Relaxed structures: Pm-3n W(100) on I4/mmm WSi2(001)

2 cells of W(100) on 5 of WSi2(001), with [01-1] along [120]; the film is strained by +0.6% and +0.6% in the plane and −0.2% along its normal. The learned potential PET-MAD placed the film on the substrate, for up to three pairs of terminations. DFT then relaxed up to 6 Å on each side of the interface, with the rest of the substrate held and the rest of the film rigid, and the same atoms of each slab alone.

The interface (Si30W55), relaxed in r2SCAN+rVV10:
85
Lattice="3.2036 6.4072 0 -6.4072 3.2036 0 0 0 38.4" pbc="T T F"
Si -1.596 1.6 7.623
Si -4.8 4.804 7.623
Si -1.596 4.804 7.623
Si 1.607 4.804 7.623
Si -1.596 8.007 7.623
W -6.405 3.203 8.9
W -3.201 3.203 8.9
W 0.003 3.203 8.9
W -3.201 6.407 8.9
W 0.003 6.407 8.9
Si -1.598 1.6 10.15
Si -4.802 4.804 10.15
Si -1.598 4.804 10.15
Si 1.605 4.804 10.15
Si -1.598 8.007 10.15
Si -6.406 3.203 11.455
Si -3.202 3.203 11.455
Si 0.001 3.203 11.455
Si -3.202 6.406 11.455
Si 0.001 6.406 11.455
W -1.602 1.602 12.745
W -4.805 4.805 12.745
W -1.602 4.805 12.745
W 1.602 4.805 12.745
W -1.602 8.009 12.745
Si -3.204 3.193 14.005
Si 0.004 3.208 14.026
Si -3.212 6.422 14.049
Si -0.002 6.411 14.036
Si -3.187 9.587 14.048
Si -1.593 1.539 15.309
Si -4.795 4.803 15.319
Si -1.586 4.845 15.309
Si 1.596 4.82 15.416
Si -1.613 7.995 15.431
W -3.143 3.201 16.526
W -0.013 3.181 16.61
W -3.236 6.431 16.705
W 0 6.412 16.713
W -3.192 9.586 16.72
Si -1.575 1.624 17.733
Si -4.721 4.713 17.722
Si -1.633 4.808 17.725
Si 1.317 4.606 18.118
Si -0.927 8.327 18.352
W -3.152 8.167 19.526
W -1.819 3.261 19.59
W 0.227 1.389 19.706
W -1.31 6.151 19.725
W 1.085 6.769 19.758
W -3.697 5.411 19.853
W -4.128 2.573 20.842
W 0.672 4.1 20.768
W -1.334 2.12 22.127
W -2.108 4.511 22.138
W 2.692 6.106 22.147
W -4.94 4.922 22.179
W -0.115 6.517 22.151
W -2.922 6.932 22.154
W 0.684 4.119 23.322
W -4.114 2.514 23.37
W 0.294 1.317 24.639
W -1.709 3.32 24.639
W -3.711 5.322 24.64
W -1.307 6.122 24.639
W 1.094 6.923 24.64
W -3.31 8.125 24.639
W -4.109 2.517 25.874
W 0.696 4.119 25.874
W -4.91 4.922 27.137
W -0.104 6.524 27.137
W -1.31 2.127 27.158
W -2.104 4.512 27.156
W 2.701 6.114 27.156
W -2.912 6.933 27.158
W -4.108 2.519 28.405
W 0.697 4.121 28.405
W 0.29 1.317 29.575
W -3.696 5.328 29.574
W -1.312 6.122 29.575
W 1.109 6.93 29.574
W -1.702 3.324 29.81
W -3.304 8.129 29.81
W -4.101 2.521 30.776
W 0.704 4.122 30.776

The strained slab of Pm-3n W(100) alone (W40), relaxed in r2SCAN+rVV10:
40
Lattice="3.2036 6.4072 0 -6.4072 3.2036 0 0 0 25.6" pbc="T T F"
W -1.652 3.271 7.275
W -3.254 8.077 7.275
W 0.324 1.261 7.374
W -3.63 5.282 7.373
W -1.277 6.066 7.374
W 1.176 6.884 7.373
W -4.054 2.471 8.21
W 0.752 4.072 8.21
W -1.256 2.084 9.713
W -2.047 4.458 9.713
W -4.855 4.873 9.711
W 2.758 6.06 9.713
W -0.05 6.475 9.711
W -2.858 6.889 9.713
W -4.055 2.47 10.878
W 0.751 4.072 10.878
W 0.351 1.268 12.183
W -1.652 3.271 12.183
W -3.655 5.273 12.184
W -1.251 6.074 12.183
W 1.15 6.875 12.184
W -3.254 8.076 12.183
W -4.053 2.469 13.419
W 0.752 4.071 13.419
W -1.254 2.079 14.702
W -2.048 4.463 14.7
W -4.854 4.874 14.681
W 2.758 6.065 14.7
W -0.048 6.476 14.681
W -2.856 6.884 14.702
W -4.052 2.471 15.949
W 0.753 4.073 15.949
W 0.346 1.268 17.119
W -3.64 5.28 17.118
W -1.255 6.074 17.119
W 1.165 6.882 17.118
W -1.646 3.275 17.354
W -3.248 8.081 17.354
W -4.045 2.472 18.32
W 0.761 4.074 18.32

The interface (Si30W55), relaxed in r2SCAN+rVV10:
85
Lattice="3.2036 6.4072 0 -6.4072 3.2036 0 0 0 35.84" pbc="T T F"
Si -1.596 1.6 6.6
Si -4.8 4.804 6.6
Si -1.596 4.804 6.6
Si 1.607 4.804 6.6
Si -1.596 8.007 6.6
W -6.405 3.203 7.877
W -3.201 3.203 7.877
W 0.003 3.203 7.877
W -3.201 6.407 7.877
W 0.003 6.407 7.877
Si -1.598 1.6 9.127
Si -4.802 4.804 9.127
Si -1.598 4.804 9.127
Si 1.605 4.804 9.127
Si -1.598 8.007 9.127
Si -6.406 3.203 10.432
Si -3.202 3.203 10.432
Si 0.001 3.203 10.432
Si -3.202 6.406 10.432
Si 0.001 6.406 10.432
W -1.602 1.602 11.722
W -4.805 4.805 11.722
W -1.602 4.805 11.722
W 1.602 4.805 11.722
W -1.602 8.009 11.722
Si -3.202 3.198 13.028
Si -0.005 3.197 13.016
Si -3.199 6.418 13.009
Si 0.007 6.408 13.023
Si 3.198 6.405 12.985
Si -4.793 4.802 14.342
Si -1.645 1.627 14.409
Si -1.594 4.82 14.362
Si 1.581 4.768 14.351
Si -1.559 8.003 14.408
W 3.185 6.39 15.504
W -0.006 3.18 15.602
W -3.191 6.402 15.62
W 0.031 6.361 15.635
W -3.22 3.304 15.671
Si -5.176 4.664 17.036
Si -1.433 4.675 17.03
Si 1.258 4.645 17.198
Si -2.643 8.215 17.43
Si -0.214 8.025 17.516
W -1.143 0.742 17.88
W -3.344 5.826 18.218
W -2.506 3.298 19.229
W 0.224 3.031 19.265
W -0.539 5.465 19.367
W -5.296 3.879 19.543
W 2.258 4.995 19.495
W -1.429 7.841 19.634
W -1.744 1.017 20.553
W -3.309 5.735 20.715
W -1.325 3.767 21.829
W 0.653 1.789 21.897
W -3.716 2.971 21.906
W 1.063 4.571 21.909
W -0.923 6.557 21.945
W -2.928 8.58 21.968
W -1.738 0.981 23.135
W -3.344 5.77 23.204
W 0.271 2.971 24.413
W -2.53 3.371 24.413
W -5.335 3.772 24.412
W 2.275 4.972 24.413
W -0.529 5.374 24.412
W -1.33 7.777 24.413
W -1.729 0.967 25.714
W -3.331 5.772 25.714
W 0.675 1.771 26.875
W -3.721 2.973 26.877
W -1.338 3.767 26.878
W 1.085 4.574 26.877
W -0.926 6.576 26.875
W -2.94 8.573 26.878
W -1.723 0.965 28.352
W -3.325 5.77 28.352
W 0.283 2.968 29.199
W -5.325 3.77 29.2
W -0.52 5.372 29.2
W -1.318 7.774 29.199
W -2.52 3.376 29.309
W 2.285 4.977 29.309

The strained slab of Pm-3n W(100) alone (W40), relaxed in r2SCAN+rVV10:
40
Lattice="3.2036 6.4072 0 -6.4072 3.2036 0 0 0 25.6" pbc="T T F"
W -1.759 1.063 7.283
W -3.361 5.868 7.283
W -2.56 3.466 8.332
W 2.246 5.068 8.332
W 0.241 3.073 8.45
W -5.36 3.859 8.449
W -0.555 5.461 8.449
W -1.361 7.878 8.45
W -1.759 1.064 9.666
W -3.361 5.869 9.666
W 0.644 1.865 10.937
W -3.758 3.067 10.884
W -1.362 3.866 10.884
W 1.048 4.669 10.884
W -0.958 6.67 10.937
W -2.964 8.671 10.884
W -1.759 1.063 12.207
W -3.361 5.869 12.207
W 0.243 3.067 13.412
W -2.559 3.466 13.413
W -5.363 3.867 13.411
W 2.246 5.068 13.413
W -0.558 5.469 13.411
W -1.359 7.872 13.412
W -1.757 1.063 14.714
W -3.359 5.868 14.714
W 0.647 1.866 15.874
W -3.749 3.068 15.876
W -1.366 3.863 15.878
W 1.056 4.67 15.876
W -0.955 6.671 15.874
W -2.968 8.668 15.878
W -1.751 1.06 17.352
W -3.353 5.866 17.352
W 0.255 3.064 18.199
W -5.353 3.865 18.199
W -0.548 5.467 18.199
W -1.347 7.869 18.199
W -2.549 3.471 18.309
W 2.257 5.073 18.309
